Relaxed structures from a DFT study of the reaction N-H* + WCl5 → N-WCl4* + HCl (first ligand exchange) on β-Si3N4(0001) with 6.0 NH2 and 6.0 NH per nm²

They can include metastable forms and reference structures, such as a clean host or a free molecule. Learned potentials proposed many of the starting structures, and made any amorphous part.

A slab (Cl5H45N69Si45W, net moment 1 μB), relaxed in r2SCAN+rVV10 with the first 60 atoms held:
165
Lattice="13.1581 0 0 -6.5791 11.3953 0 0 0 25" pbc="T T F"
H 10.907 0.976 6
H 6.859 1.361 6
H 1.971 1.461 6
H 4.328 4.775 6
H 0.28 5.159 6
H 8.55 5.26 6
H -2.251 8.573 6
H 6.859 8.958 6
H 1.971 9.058 6
H 4.546 1.866 6.36
H -0.657 2.727 6.36
H 9.269 3.005 6.359
H -2.033 5.664 6.36
H 5.922 6.525 6.36
H 2.689 6.803 6.359
H 4.546 9.463 6.36
H -0.657 10.323 6.36
H -3.89 10.602 6.359
N 8.772 0 7.197
Si 10.487 0.212 7.197
Si 7.731 1.379 7.197
Si 1.52 2.207 7.197
N -0.203 2.392 7.197
N 4.609 2.426 7.197
N 8.752 2.779 7.197
N 2.193 3.798 7.197
Si 3.908 4.011 7.197
Si 1.152 5.177 7.197
Si 8.099 6.006 7.197
N -1.97 6.225 7.197
N 6.376 6.191 7.197
N 2.173 6.577 7.197
N -4.386 7.597 7.197
Si -2.672 7.809 7.197
Si 7.731 8.975 7.197
Si 1.52 9.804 7.197
N -0.203 9.989 7.197
N 4.609 10.023 7.197
N -4.406 10.375 7.197
N 4.386 0 8.649
N 10.985 1.02 8.649
N 1.97 1.372 8.649
N 6.783 1.406 8.649
Si 5.059 1.591 8.649
Si -1.152 2.42 8.649
Si 9.251 3.586 8.649
N -2.193 3.799 8.649
N 4.406 4.818 8.649
N 0.203 5.205 8.649
N 8.549 5.171 8.649
Si -1.52 5.389 8.649
Si 5.427 6.218 8.649
Si 2.672 7.384 8.649
N 4.386 7.597 8.649
N -2.173 8.617 8.649
N 1.97 8.969 8.649
N 6.782 9.003 8.649
Si 5.059 9.188 8.649
Si -1.152 10.017 8.649
Si -3.908 11.183 8.649
Si 10.488 0.198 10.086
Si 7.734 1.387 10.1
Si 1.507 2.207 10.104
N -0.221 2.389 10.098
N 4.61 2.412 10.086
N 8.773 2.78 10.097
N 2.189 3.798 10.124
Si 3.91 3.997 10.1
Si 1.161 5.191 10.104
Si 8.084 6.006 10.103
N -1.962 6.215 10.091
N 6.358 6.186 10.096
N 2.178 6.6 10.103
N 8.769 7.596 10.119
Si -2.67 7.799 10.099
Si 7.738 8.987 10.1
Si 1.502 9.799 10.113
N -0.22 9.986 10.1
N 4.616 10.011 10.101
N -4.404 10.391 10.093
N 2.194 11.39 10.131
N 10.979 1.013 11.549
N 6.786 1.412 11.541
Si 5.066 1.58 11.544
Si 9.258 3.602 11.549
N -2.172 8.596 11.548
N 1.926 1.373 11.564
Si -1.162 2.423 11.554
N -2.182 3.81 11.635
N 4.393 4.802 11.551
N 0.221 5.224 11.559
N 8.541 5.171 11.553
Si -1.497 5.398 11.55
Si 5.41 6.195 11.557
Si 2.666 7.407 11.568
N 1.943 8.981 11.589
N 6.795 9.015 11.552
Si 5.082 9.176 11.558
Si -1.176 10.002 11.559
Si -3.924 11.199 11.559
N -2.204 11.392 11.637
N 4.386 7.597 11.657
Si 10.399 0.192 12.934
N 4.523 2.448 12.9
N 8.781 2.709 12.926
N 6.421 6.194 12.933
N -2.002 6.263 12.931
N 4.555 10.063 12.938
N -4.419 10.323 12.935
Si 7.682 1.398 13.029
Si 1.531 2.208 13.036
N -0.194 2.413 12.981
Si 3.881 4.02 13.021
Si 1.134 5.178 13.035
Si 8.113 6.009 13.012
N 2.18 6.542 12.97
Si -2.679 7.831 13.021
Si 7.733 8.946 13.014
N -0.186 10.009 12.954
N -4.377 7.583 13.133
Si 1.497 9.82 13.057
N 8.73 0.018 13.165
N 2.169 3.806 13.169
H 4.158 1.818 13.612
H -0.455 3.203 13.583
H 2.963 6.428 13.62
H 6.09 6.879 13.614
H -3.668 10.286 13.625
H -2.263 5.629 13.678
H 4.285 9.454 13.709
H -0.578 10.601 13.683
H 8.946 3.259 13.765
H 11.983 1.367 14.244
H 1.868 7.962 14.25
N 2.085 1.387 14.436
N 6.676 1.419 14.392
N 4.345 4.871 14.417
N 0.118 5.092 14.431
N -2.304 8.734 14.426
N 6.766 8.811 14.409
N 11.051 0.966 14.474
H 5.977 2.134 14.501
N 8.584 5.154 14.457
N 1.942 8.963 14.515
H 1.81 0.432 14.607
H 5.28 5.205 14.569
H -0.439 5.917 14.614
H -1.349 8.869 14.725
H 6.071 9.482 14.687
H 10.452 1.711 14.825
H 7.876 4.558 14.869
H 11.108 0.241 15.208
H 3.765 4.92 15.238
H 8.96 5.746 15.186
H 7.175 8.381 15.225
H -2.872 8.524 15.235
H 7.007 1.028 15.263
H 2.138 1.927 15.287
H 0.664 4.903 15.266
Cl 2.513 6.731 16.439
Cl 4.499 9.577 16.359
Cl 8.461 0.007 16.533
W 2.133 9.071 16.455
Cl -0.163 8.743 16.84
Cl 2.427 9.011 18.762

A slab (Cl5H45N69Si45W, net moment 1 μB), relaxed in r2SCAN+rVV10 with the first 60 atoms held:
165
Lattice="13.1581 0 0 -6.5791 11.3953 0 0 0 25" pbc="T T F"
H 10.907 0.976 6
H 6.859 1.361 6
H 1.971 1.461 6
H 4.328 4.775 6
H 0.28 5.159 6
H 8.55 5.26 6
H -2.251 8.573 6
H 6.859 8.958 6
H 1.971 9.058 6
H 4.546 1.866 6.36
H -0.657 2.727 6.36
H 9.269 3.005 6.359
H -2.033 5.664 6.36
H 5.922 6.525 6.36
H 2.689 6.803 6.359
H 4.546 9.463 6.36
H -0.657 10.323 6.36
H -3.89 10.602 6.359
N 8.772 0 7.197
Si 10.487 0.212 7.197
Si 7.731 1.379 7.197
Si 1.52 2.207 7.197
N -0.203 2.392 7.197
N 4.609 2.426 7.197
N 8.752 2.779 7.197
N 2.193 3.798 7.197
Si 3.908 4.011 7.197
Si 1.152 5.177 7.197
Si 8.099 6.006 7.197
N -1.97 6.225 7.197
N 6.376 6.191 7.197
N 2.173 6.577 7.197
N -4.386 7.597 7.197
Si -2.672 7.809 7.197
Si 7.731 8.975 7.197
Si 1.52 9.804 7.197
N -0.203 9.989 7.197
N 4.609 10.023 7.197
N -4.406 10.375 7.197
N 4.386 0 8.649
N 10.985 1.02 8.649
N 1.97 1.372 8.649
N 6.783 1.406 8.649
Si 5.059 1.591 8.649
Si -1.152 2.42 8.649
Si 9.251 3.586 8.649
N -2.193 3.799 8.649
N 4.406 4.818 8.649
N 0.203 5.205 8.649
N 8.549 5.171 8.649
Si -1.52 5.389 8.649
Si 5.427 6.218 8.649
Si 2.672 7.384 8.649
N 4.386 7.597 8.649
N -2.173 8.617 8.649
N 1.97 8.969 8.649
N 6.782 9.003 8.649
Si 5.059 9.188 8.649
Si -1.152 10.017 8.649
Si -3.908 11.183 8.649
Si 10.487 0.197 10.084
Si 7.734 1.387 10.104
Si 1.509 2.206 10.102
N -0.217 2.389 10.092
N 4.613 2.41 10.088
N 8.772 2.782 10.093
N 2.192 3.798 10.123
Si 3.914 3.995 10.098
Si 1.164 5.191 10.101
Si 8.084 6.007 10.104
N -1.96 6.22 10.091
N 6.358 6.19 10.096
N 2.182 6.599 10.103
N 8.766 7.597 10.126
Si -2.672 7.801 10.103
Si 7.733 8.987 10.107
Si 1.5 9.797 10.114
N -0.223 9.983 10.102
N 4.615 10.01 10.102
N -4.407 10.388 10.092
N 2.192 11.389 10.135
N 10.974 1.019 11.537
N 6.791 1.409 11.55
Si 5.071 1.57 11.542
Si -1.159 2.424 11.545
Si 9.27 3.61 11.536
N 4.404 4.797 11.55
N 1.928 1.368 11.558
N -2.171 3.818 11.623
N 0.228 5.231 11.556
N 8.541 5.177 11.558
Si -1.491 5.406 11.551
Si 5.411 6.199 11.557
Si 2.668 7.408 11.567
N -2.183 8.596 11.557
N 1.935 8.978 11.592
N 6.791 9.019 11.565
Si 5.078 9.186 11.567
Si -1.185 10.002 11.557
Si -3.929 11.193 11.559
N -2.212 11.388 11.631
N 4.385 7.603 11.661
Si 10.389 0.213 12.931
N 4.535 2.426 12.906
N 8.815 2.704 12.901
N 6.417 6.201 12.934
N -2.005 6.266 12.934
N -0.198 10.028 12.947
N 4.551 10.083 12.946
N -4.424 10.323 12.944
Si 7.698 1.414 13.04
Si 1.535 2.202 13.027
N -0.181 2.42 12.961
Si 3.897 3.999 13.01
Si 1.149 5.159 13.024
Si 8.11 6.01 13.021
N 2.202 6.524 12.971
Si -2.683 7.833 13.037
Si 7.715 8.954 13.04
Si 1.478 9.813 13.061
N 8.724 0.009 13.199
N 2.186 3.793 13.154
N 8.771 7.591 13.169
H 4.152 1.801 13.612
H -0.441 3.207 13.567
H 3.005 6.38 13.592
H 6.071 6.864 13.627
H -3.675 10.299 13.636
H 8.912 3.277 13.735
H -2.254 5.63 13.684
H 4.274 9.482 13.72
H -0.625 10.515 13.729
H 1.878 7.869 14.135
H 11.971 1.407 14.237
N 10.994 1.11 14.407
N 2.085 1.386 14.433
N 4.352 4.846 14.409
N 0.132 5.048 14.411
N -2.278 8.726 14.447
N 6.73 8.843 14.441
N 6.831 1.626 14.469
H 6.01 2.205 14.508
N 8.568 5.137 14.456
N 1.852 8.862 14.475
H 1.794 0.437 14.614
H 10.437 1.95 14.559
H 5.288 5.165 14.583
H -0.418 5.869 14.625
H -1.316 8.813 14.745
H 6.058 9.538 14.726
H 7.872 4.509 14.844
H 10.886 0.48 15.226
H 6.928 0.984 15.244
H 0.663 4.826 15.247
H 3.789 4.804 15.242
H 8.928 5.714 15.205
H 2.132 1.933 15.281
H 7.144 8.406 15.251
H -2.846 8.515 15.257
Cl 3.938 10.18 16.347
Cl 3.306 6.931 16.444
W 1.899 8.79 16.404
Cl 0.353 10.601 16.456
Cl 0.061 7.367 16.69
Cl 2.086 9.093 18.695

A slab (Cl5H45N69Si45W, net moment 1 μB), relaxed in r2SCAN+rVV10 with the first 60 atoms held:
165
Lattice="13.1581 0 0 -6.5791 11.3953 0 0 0 25" pbc="T T F"
H 10.907 0.976 6
H 6.859 1.361 6
H 1.971 1.461 6
H 4.328 4.775 6
H 0.28 5.159 6
H 8.55 5.26 6
H -2.251 8.573 6
H 6.859 8.958 6
H 1.971 9.058 6
H 4.546 1.866 6.36
H -0.657 2.727 6.36
H 9.269 3.005 6.359
H -2.033 5.664 6.36
H 5.922 6.525 6.36
H 2.689 6.803 6.359
H 4.546 9.463 6.36
H -0.657 10.323 6.36
H -3.89 10.602 6.359
N 8.772 0 7.197
Si 10.487 0.212 7.197
Si 7.731 1.379 7.197
Si 1.52 2.207 7.197
N -0.203 2.392 7.197
N 4.609 2.426 7.197
N 8.752 2.779 7.197
N 2.193 3.798 7.197
Si 3.908 4.011 7.197
Si 1.152 5.177 7.197
Si 8.099 6.006 7.197
N -1.97 6.225 7.197
N 6.376 6.191 7.197
N 2.173 6.577 7.197
N -4.386 7.597 7.197
Si -2.672 7.809 7.197
Si 7.731 8.975 7.197
Si 1.52 9.804 7.197
N -0.203 9.989 7.197
N 4.609 10.023 7.197
N -4.406 10.375 7.197
N 4.386 0 8.649
N 10.985 1.02 8.649
N 1.97 1.372 8.649
N 6.783 1.406 8.649
Si 5.059 1.591 8.649
Si -1.152 2.42 8.649
Si 9.251 3.586 8.649
N -2.193 3.799 8.649
N 4.406 4.818 8.649
N 0.203 5.205 8.649
N 8.549 5.171 8.649
Si -1.52 5.389 8.649
Si 5.427 6.218 8.649
Si 2.672 7.384 8.649
N 4.386 7.597 8.649
N -2.173 8.617 8.649
N 1.97 8.969 8.649
N 6.782 9.003 8.649
Si 5.059 9.188 8.649
Si -1.152 10.017 8.649
Si -3.908 11.183 8.649
Si 10.49 0.205 10.101
Si 7.741 1.392 10.1
Si 1.506 2.207 10.101
N -0.219 2.389 10.092
N 4.617 2.41 10.091
N 8.762 2.792 10.091
N 2.192 3.799 10.124
Si 3.913 3.995 10.098
Si 1.158 5.188 10.1
Si 8.087 6.008 10.101
N -1.96 6.215 10.094
N 6.361 6.193 10.093
N 2.178 6.596 10.098
N -4.386 7.598 10.128
Si -2.665 7.798 10.103
Si 7.737 8.985 10.104
Si 1.506 9.803 10.106
N -0.219 9.981 10.103
N 4.608 10.007 10.102
N -4.399 10.387 10.094
N 2.191 11.391 10.131
N 10.97 1.017 11.548
N 1.959 1.374 11.549
N 6.799 1.417 11.55
Si 5.079 1.577 11.547
Si 9.256 3.608 11.548
N 4.409 4.799 11.547
Si -1.163 2.41 11.553
N -2.185 3.807 11.641
N 0.218 5.227 11.551
N 8.531 5.176 11.551
Si -1.502 5.394 11.558
Si 5.416 6.201 11.551
Si 2.668 7.396 11.559
N -2.17 8.596 11.561
N 1.948 8.976 11.582
N 6.793 9.007 11.562
Si 5.074 9.184 11.561
Si -1.165 9.996 11.567
Si -3.911 11.197 11.554
N -2.19 11.386 11.647
N 4.384 7.593 11.653
N -0.148 2.417 12.924
N 4.559 2.439 12.917
N 8.771 2.733 12.923
N 6.422 6.209 12.932
N -2.013 6.26 12.941
N 4.563 10.069 12.937
N -4.416 10.331 12.938
Si 10.481 0.252 13.03
Si 7.721 1.394 13.019
Si 1.545 2.203 13.015
Si 3.906 4.007 13.006
Si 1.14 5.138 13.015
Si 8.117 5.999 13.021
N 2.184 6.514 12.957
Si -2.69 7.827 13.03
Si 7.73 8.962 13.023
Si 1.521 9.851 13.021
N -0.167 10.011 12.972
N 8.769 0.016 13.196
N 2.203 3.794 13.16
N 8.762 7.59 13.172
H 4.168 1.812 13.618
H 9.52 2.692 13.613
H -0.477 3.102 13.608
H -2.41 5.623 13.631
H 2.982 6.377 13.584
H -3.66 10.281 13.623
H 6.026 6.804 13.654
H -0.523 10.682 13.653
H 4.861 9.616 13.794
H 1.75 7.893 14.17
N 10.926 1.172 14.405
N 2.113 1.391 14.425
N 6.714 1.396 14.402
N 4.357 4.89 14.408
N 0.127 5.024 14.399
N 8.672 5.178 14.427
N -2.301 8.758 14.426
H 3.022 8.847 14.402
H 11.898 1.413 14.528
H 6.056 2.155 14.498
H -0.522 5.783 14.547
N 2 8.856 14.468
N 6.75 8.959 14.462
H 1.826 0.439 14.59
H 8.378 4.227 14.592
H 5.333 5.06 14.597
H -1.331 8.939 14.637
H 6.475 9.856 14.842
H 7.123 8.396 15.214
H 10.496 0.882 15.272
H 7.177 1.184 15.273
H 2.096 1.937 15.275
H 3.844 4.682 15.251
H 0.636 4.855 15.257
H 8.708 5.716 15.28
H -2.78 8.464 15.267
Cl 3.247 7.044 16.505
Cl 0.316 10.563 16.539
Cl -0.034 7.406 16.564
W 1.796 8.836 16.709
Cl 3.607 10.314 16.69
Cl 1.83 8.711 18.979

A slab (Cl5H45N69Si45W, net moment 1 μB), relaxed in r2SCAN+rVV10 with the first 60 atoms held:
165
Lattice="13.1581 0 0 -6.5791 11.3953 0 0 0 25" pbc="T T F"
H 10.907 0.976 6
H 6.859 1.361 6
H 1.971 1.461 6
H 4.328 4.775 6
H 0.28 5.159 6
H 8.55 5.26 6
H -2.251 8.573 6
H 6.859 8.958 6
H 1.971 9.058 6
H 4.546 1.866 6.36
H -0.657 2.727 6.36
H 9.268 3.005 6.359
H -2.033 5.664 6.36
H 5.922 6.525 6.36
H 2.69 6.803 6.359
H 4.546 9.463 6.36
H -0.657 10.323 6.36
H -3.89 10.602 6.359
N 8.772 0 7.197
Si 10.487 0.212 7.197
Si 7.731 1.378 7.197
Si 1.52 2.207 7.197
N -0.203 2.392 7.197
N 4.609 2.426 7.197
N 8.752 2.779 7.197
N 2.193 3.798 7.197
Si 3.908 4.011 7.197
Si 1.152 5.177 7.197
Si 8.099 6.006 7.197
N -1.97 6.225 7.197
N 6.376 6.19 7.197
N 2.173 6.577 7.197
N -4.386 7.597 7.197
Si -2.672 7.809 7.197
Si 7.731 8.975 7.197
Si 1.52 9.804 7.197
N -0.203 9.989 7.197
N 4.609 10.023 7.197
N -4.406 10.375 7.197
N 4.386 0 8.649
N 10.985 1.02 8.649
N 1.97 1.372 8.649
N 6.782 1.406 8.649
Si 5.059 1.591 8.649
Si -1.152 2.42 8.649
Si 9.251 3.586 8.649
N -2.193 3.798 8.649
N 4.406 4.818 8.649
N 0.203 5.205 8.649
N 8.549 5.171 8.649
Si -1.52 5.39 8.649
Si 5.427 6.218 8.649
Si 2.672 7.384 8.649
N 4.386 7.597 8.649
N -2.173 8.617 8.649
N 1.97 8.969 8.649
N 6.782 9.003 8.649
Si 5.059 9.188 8.649
Si -1.152 10.017 8.649
Si -3.908 11.183 8.649
Si 10.49 0.205 10.102
Si 7.738 1.392 10.102
Si 1.506 2.209 10.101
N -0.219 2.391 10.093
N 4.617 2.411 10.095
N 8.76 2.791 10.094
N 2.191 3.8 10.125
Si 3.911 3.996 10.101
Si 1.156 5.188 10.102
Si 8.086 6.006 10.102
N -1.964 6.212 10.093
N 6.36 6.191 10.095
N 2.176 6.595 10.097
N -4.384 7.597 10.125
Si -2.664 7.798 10.1
Si 7.739 8.986 10.101
Si 1.508 9.805 10.102
N -0.217 9.983 10.103
N 4.607 10.007 10.101
N -4.397 10.389 10.094
N 2.191 11.394 10.126
N 10.974 1.015 11.549
N 1.963 1.38 11.552
N 6.799 1.42 11.556
Si 5.08 1.589 11.559
Si -1.164 2.409 11.554
Si 9.247 3.601 11.557
N -2.193 3.801 11.647
N 4.401 4.801 11.552
N 0.213 5.224 11.553
N 8.526 5.171 11.553
Si -1.507 5.387 11.556
Si 5.412 6.199 11.551
Si 2.666 7.395 11.558
N 4.383 7.59 11.65
N -2.167 8.598 11.554
N 1.959 8.979 11.572
N 6.794 9.005 11.555
Si 5.075 9.178 11.555
Si -1.158 9.998 11.569
Si -3.904 11.203 11.552
N -2.182 11.392 11.657
N -0.15 2.417 12.928
N 4.568 2.459 12.936
N 8.749 2.738 12.944
N 6.414 6.201 12.935
N -2.022 6.254 12.935
N 4.569 10.057 12.932
N -4.409 10.331 12.929
Si 10.495 0.242 13.028
Si 7.719 1.38 13.028
Si 1.544 2.211 13.018
Si 3.896 4.026 13.021
Si 1.129 5.155 13.022
Si 8.108 5.994 13.019
N 2.168 6.527 12.952
Si -2.701 7.819 13.008
Si 7.74 8.962 13.008
Si 1.542 9.855 13.009
N -0.151 10 12.973
N 8.785 0.019 13.166
N 2.192 3.805 13.171
N 8.756 7.582 13.153
H 4.163 1.829 13.627
H 9.499 2.701 13.635
H -0.492 3.085 13.62
H -2.427 5.619 13.622
H 2.949 6.413 13.602
H -3.655 10.274 13.615
H -0.485 10.704 13.637
H 6.016 6.791 13.659
H 4.899 9.622 13.786
H 1.684 7.972 14.322
H 3.059 8.781 14.307
N 10.954 1.111 14.427
N 6.71 1.272 14.413
N 2.116 1.393 14.424
N 4.323 4.938 14.421
N 0.115 5.065 14.412
N 8.668 5.186 14.434
N -2.312 8.754 14.394
N 2.06 8.918 14.48
H -1.345 8.989 14.544
N 6.786 8.976 14.452
H 1.838 0.436 14.579
H 11.924 1.35 14.564
H 6.039 2.006 14.577
H 8.366 4.24 14.611
H 5.298 5.073 14.638
H -0.54 5.821 14.552
H 6.518 9.875 14.829
H 7.136 8.401 15.204
H 10.487 0.85 15.285
H 7.179 0.989 15.264
H 2.095 1.932 15.277
H 3.784 4.747 15.254
H 0.618 4.881 15.269
H 8.695 5.735 15.28
H -2.748 8.459 15.256
Cl 4.383 9.056 16.464
Cl -0.158 9.302 16.597
Cl 2.013 6.794 16.727
Cl 8.803 0.074 16.794
W 2.1 9.128 16.754
Cl 2.232 9.104 19.028

A slab (Cl4H44N69Si45W, net moment 1 μB), relaxed in r2SCAN+rVV10 with the first 60 atoms held:
163
Lattice="13.1581 0 0 -6.5791 11.3953 0 0 0 25" pbc="T T F"
H 10.907 0.976 6
H 6.859 1.361 6
H 1.971 1.461 6
H 4.328 4.775 6
H 0.28 5.159 6
H 8.55 5.26 6
H -2.251 8.573 6
H 6.859 8.958 6
H 1.971 9.058 6
H 4.546 1.866 6.36
H -0.657 2.727 6.36
H 9.269 3.005 6.359
H -2.033 5.664 6.36
H 5.922 6.525 6.36
H 2.689 6.803 6.359
H 4.546 9.463 6.36
H -0.657 10.323 6.36
H -3.89 10.602 6.359
N 8.772 0 7.197
Si 10.487 0.212 7.197
Si 7.731 1.379 7.197
Si 1.52 2.207 7.197
N -0.203 2.392 7.197
N 4.609 2.426 7.197
N 8.752 2.779 7.197
N 2.193 3.798 7.197
Si 3.908 4.011 7.197
Si 1.152 5.177 7.197
Si 8.099 6.006 7.197
N -1.97 6.225 7.197
N 6.376 6.191 7.197
N 2.173 6.577 7.197
N -4.386 7.597 7.197
Si -2.672 7.809 7.197
Si 7.731 8.975 7.197
Si 1.52 9.804 7.197
N -0.203 9.989 7.197
N 4.609 10.023 7.197
N -4.406 10.375 7.197
N 4.386 0 8.649
N 10.985 1.02 8.649
N 1.97 1.372 8.649
N 6.783 1.406 8.649
Si 5.059 1.591 8.649
Si -1.152 2.42 8.649
Si 9.251 3.586 8.649
N -2.193 3.799 8.649
N 4.406 4.818 8.649
N 0.203 5.205 8.649
N 8.549 5.171 8.649
Si -1.52 5.389 8.649
Si 5.427 6.218 8.649
Si 2.672 7.384 8.649
N 4.386 7.597 8.649
N -2.173 8.617 8.649
N 1.97 8.969 8.649
N 6.782 9.003 8.649
Si 5.059 9.188 8.649
Si -1.152 10.017 8.649
Si -3.908 11.183 8.649
Si 10.493 0.202 10.106
Si 7.738 1.392 10.105
Si 1.504 2.205 10.102
N -0.219 2.397 10.096
N 4.618 2.418 10.096
N 8.763 2.79 10.093
N 2.189 3.799 10.125
Si 3.91 3.998 10.098
Si 1.153 5.18 10.099
Si 8.09 6.008 10.102
N -1.962 6.215 10.09
N 6.362 6.186 10.091
N 2.188 6.582 10.105
N -4.386 7.599 10.121
Si -2.667 7.801 10.103
Si 7.741 8.99 10.103
Si 1.5 9.809 10.097
N -0.22 9.987 10.097
N 4.612 10.006 10.099
N -4.398 10.393 10.095
N 2.192 11.391 10.125
Si 2.705 7.43 11.512
N 4.388 0.006 11.647
N 10.99 1.001 11.558
N 1.96 1.385 11.554
N 6.797 1.424 11.553
Si 5.083 1.59 11.559
Si -1.167 2.406 11.559
Si 9.242 3.6 11.56
N -2.194 3.799 11.645
N 4.381 4.824 11.551
N 0.209 5.237 11.556
N 8.535 5.176 11.551
Si -1.525 5.39 11.555
Si 5.431 6.201 11.554
N 4.4 7.598 11.65
N -2.169 8.603 11.552
N 1.942 8.96 11.563
N 6.802 9.019 11.555
Si 5.091 9.197 11.565
Si -1.168 10.007 11.561
Si -3.91 11.204 11.559
N -0.147 2.427 12.928
N 4.583 2.467 12.939
N 8.742 2.737 12.941
N 6.429 6.213 12.933
N -2.024 6.258 12.933
N -0.158 10.009 12.938
N 4.557 10.055 12.936
N -4.411 10.339 12.938
Si 10.48 0.237 13.038
Si 7.711 1.377 13.036
Si 1.544 2.205 13.024
Si 3.912 4.023 13.019
Si 1.08 5.088 13.028
Si 8.127 6.009 13.021
N 2.187 6.553 13.013
Si -2.684 7.838 13.027
Si 7.731 8.969 13.027
Si 1.53 9.849 13.003
N 8.773 0.016 13.134
N 2.2 3.812 13.15
N -4.386 7.601 13.155
H 9.478 2.712 13.646
H -2.451 5.63 13.615
H 3.044 6.283 13.552
H 6.094 6.903 13.607
H 1.768 7.266 13.633
H -3.664 10.304 13.633
H 4.217 1.839 13.653
H -0.542 2.984 13.682
H 4.372 9.454 13.733
H -0.517 10.643 13.653
N 6.73 1.267 14.433
N 2.113 1.414 14.437
N 4.279 5.012 14.369
N 0.126 5.142 14.431
N 8.696 5.194 14.425
N -2.274 8.742 14.425
N 6.753 8.876 14.427
N 1.964 8.963 14.434
N 10.899 1.114 14.451
H -0.592 5.852 14.479
H 1.813 0.468 14.618
H 8.376 4.256 14.613
H 5.232 5.286 14.553
H 11.877 1.239 14.664
H 6.104 2.019 14.67
H -1.307 8.895 14.673
H 6.126 9.614 14.705
H 3.745 4.913 15.221
H 7.158 8.441 15.243
H 10.393 0.809 15.277
H 7.179 0.877 15.256
H 2.111 1.969 15.282
H 0.642 5.112 15.303
H 8.726 5.747 15.27
H -2.791 8.493 15.257
W 2.108 8.87 16.17
Cl 4.403 8.954 16.637
Cl 2.273 6.558 16.651
Cl 2.07 11.121 16.846
Cl -0.074 8.733 16.991

A slab (Cl4H44N69Si45W, net moment 1 μB), relaxed in r2SCAN+rVV10 with the first 60 atoms held:
163
Lattice="13.1581 0 0 -6.5791 11.3953 0 0 0 25" pbc="T T F"
H 10.907 0.976 6
H 6.859 1.361 6
H 1.971 1.461 6
H 4.328 4.775 6
H 0.28 5.159 6
H 8.55 5.26 6
H -2.251 8.573 6
H 6.859 8.958 6
H 1.971 9.058 6
H 4.546 1.866 6.36
H -0.657 2.727 6.36
H 9.268 3.005 6.359
H -2.033 5.664 6.36
H 5.922 6.525 6.36
H 2.69 6.803 6.359
H 4.546 9.463 6.36
H -0.657 10.323 6.36
H -3.89 10.602 6.359
N 8.772 0 7.197
Si 10.487 0.212 7.197
Si 7.731 1.378 7.197
Si 1.52 2.207 7.197
N -0.203 2.392 7.197
N 4.609 2.426 7.197
N 8.752 2.779 7.197
N 2.193 3.798 7.197
Si 3.908 4.011 7.197
Si 1.152 5.177 7.197
Si 8.099 6.006 7.197
N -1.97 6.225 7.197
N 6.376 6.19 7.197
N 2.173 6.577 7.197
N -4.386 7.597 7.197
Si -2.672 7.809 7.197
Si 7.731 8.975 7.197
Si 1.52 9.804 7.197
N -0.203 9.989 7.197
N 4.609 10.023 7.197
N -4.406 10.375 7.197
N 4.386 0 8.649
N 10.985 1.02 8.649
N 1.97 1.372 8.649
N 6.782 1.406 8.649
Si 5.059 1.591 8.649
Si -1.152 2.42 8.649
Si 9.251 3.586 8.649
N -2.193 3.798 8.649
N 4.406 4.818 8.649
N 0.203 5.205 8.649
N 8.549 5.171 8.649
Si -1.52 5.39 8.649
Si 5.427 6.218 8.649
Si 2.672 7.384 8.649
N 4.386 7.597 8.649
N -2.173 8.617 8.649
N 1.97 8.969 8.649
N 6.782 9.003 8.649
Si 5.059 9.188 8.649
Si -1.152 10.017 8.649
Si -3.908 11.183 8.649
Si 10.492 0.202 10.106
Si 7.738 1.392 10.105
Si 1.504 2.205 10.102
N -0.219 2.397 10.096
N 4.618 2.418 10.097
N 8.763 2.79 10.094
N 2.189 3.799 10.125
Si 3.91 3.998 10.098
Si 1.153 5.18 10.099
Si 8.09 6.008 10.102
N -1.962 6.215 10.091
N 6.362 6.186 10.092
N 2.188 6.582 10.105
N -4.386 7.599 10.121
Si -2.667 7.802 10.103
Si 7.741 8.99 10.103
Si 1.5 9.809 10.097
N -0.22 9.986 10.097
N 4.612 10.006 10.1
N -4.398 10.393 10.095
N 2.192 11.391 10.125
Si 2.705 7.43 11.512
N 4.388 0.006 11.648
N 10.989 1.002 11.558
N 1.96 1.385 11.555
N 6.797 1.424 11.553
Si 5.083 1.589 11.559
Si -1.167 2.406 11.559
Si 9.242 3.601 11.56
N -2.194 3.799 11.646
N 4.38 4.824 11.551
N 0.209 5.236 11.556
N 8.535 5.177 11.551
Si -1.525 5.39 11.555
Si 5.431 6.201 11.554
N -2.169 8.603 11.552
N 1.942 8.96 11.563
N 6.802 9.019 11.555
Si 5.091 9.197 11.565
Si -1.169 10.006 11.561
Si -3.91 11.204 11.559
N 4.4 7.597 11.651
N -0.147 2.427 12.928
N 4.583 2.467 12.939
N 8.741 2.737 12.941
N 6.428 6.213 12.934
N -2.023 6.259 12.933
N -0.158 10.008 12.939
N 4.557 10.055 12.936
N -4.411 10.339 12.939
Si 10.48 0.237 13.038
Si 7.71 1.377 13.036
Si 1.544 2.205 13.025
Si 3.911 4.022 13.019
Si 1.08 5.087 13.028
Si 8.126 6.009 13.021
N 2.186 6.553 13.013
Si -2.684 7.838 13.027
Si 7.731 8.968 13.027
Si 1.53 9.85 13.003
N 8.772 0.017 13.135
N 2.2 3.812 13.151
N -4.386 7.6 13.155
H 9.476 2.715 13.647
H -2.448 5.631 13.617
H 3.042 6.285 13.553
H 6.094 6.902 13.608
H 1.764 7.265 13.632
H -3.665 10.305 13.634
H 4.219 1.839 13.654
H -0.544 2.979 13.684
H 4.374 9.455 13.734
H -0.518 10.639 13.655
N 6.73 1.268 14.434
N 2.112 1.414 14.438
N 4.28 5.01 14.37
N 0.128 5.142 14.432
N 8.695 5.195 14.426
N -2.275 8.742 14.426
N 6.753 8.877 14.428
N 1.964 8.965 14.436
N 10.899 1.113 14.452
H -0.587 5.855 14.485
H 1.811 0.468 14.619
H 8.373 4.258 14.617
H 5.232 5.283 14.555
H 11.877 1.234 14.668
H 6.105 2.021 14.671
H -1.309 8.891 14.679
H 6.127 9.615 14.706
H 3.745 4.911 15.222
H 7.157 8.439 15.243
H 10.39 0.809 15.277
H 7.178 0.877 15.256
H 2.111 1.969 15.282
H 0.645 5.106 15.303
H 8.73 5.749 15.27
H -2.799 8.497 15.255
W 2.108 8.872 16.171
Cl 4.403 8.966 16.637
Cl 2.281 6.561 16.653
Cl 2.061 11.122 16.849
Cl -0.075 8.726 16.989
